Relaxed crystal structures

Ce3Ni2Ge2N3 (I4/mmm), relaxed in r2SCAN:
{"group": "I4/mmm", "cell": {"a": 3.739, "c": 22.368}, "sites": [["Ce", "2a", 0, 0, 0], ["Ce", "4e", 0, 0, 0.3868], ["Ni", "4d", 0, 0.5, 0.25], ["Ge", "4e", 0, 0, 0.1903], ["N", "2b", 0, 0, 0.5], ["N", "4e", 0, 0, 0.1045]]}

Ce2CrN3 (Immm), relaxed in r2SCAN:
{"group": "Immm", "cell": {"a": 3.831, "b": 3.425, "c": 12.476}, "sites": [["Ce", "4i", 0, 0, 0.354], ["Cr", "2a", 0, 0, 0], ["N", "4i", 0, 0, 0.1662], ["N", "2b", 0.5, 0, 0]]}

CeZr4N5 (R-3m), relaxed in r2SCAN:
{"group": "R-3m", "cell": {"a": 3.273, "c": 41.124}, "sites": [["Ce", "3a", 0, 0, 0], ["Zr", "6c", 0, 0, 0.1982], ["Zr", "6c", 0, 0, 0.403], ["N", "6c", 0, 0, 0.1027], ["N", "6c", 0, 0, 0.2926], ["N", "3b", 0, 0, 0.5]]}

CeZr3NbN5 (R3m), relaxed in r2SCAN:
{"group": "R3m", "cell": {"a": 3.249, "c": 40.637}, "sites": [["Ce", "3a", 0, 0, 0], ["Nb", "3a", 0, 0, 0.4014], ["Zr", "3a", 0, 0, 0.1961], ["Zr", "3a", 0, 0, 0.5959], ["Zr", "3a", 0, 0, 0.7978], ["N", "3a", 0, 0, 0.0993], ["N", "3a", 0, 0, 0.292], ["N", "3a", 0, 0, 0.4971], ["N", "3a", 0, 0, 0.7069], ["N", "3a", 0, 0, 0.8955]]}

CeZr4N5 (R-3m), relaxed in PBE:
{"group": "R-3m", "cell": {"a": 3.281, "c": 41.144}, "sites": [["Ce", "3a", 0, 0, 0], ["Zr", "6c", 0, 0, 0.1983], ["Zr", "6c", 0, 0, 0.403], ["N", "6c", 0, 0, 0.1027], ["N", "6c", 0, 0, 0.2929], ["N", "3b", 0, 0, 0.5]]}
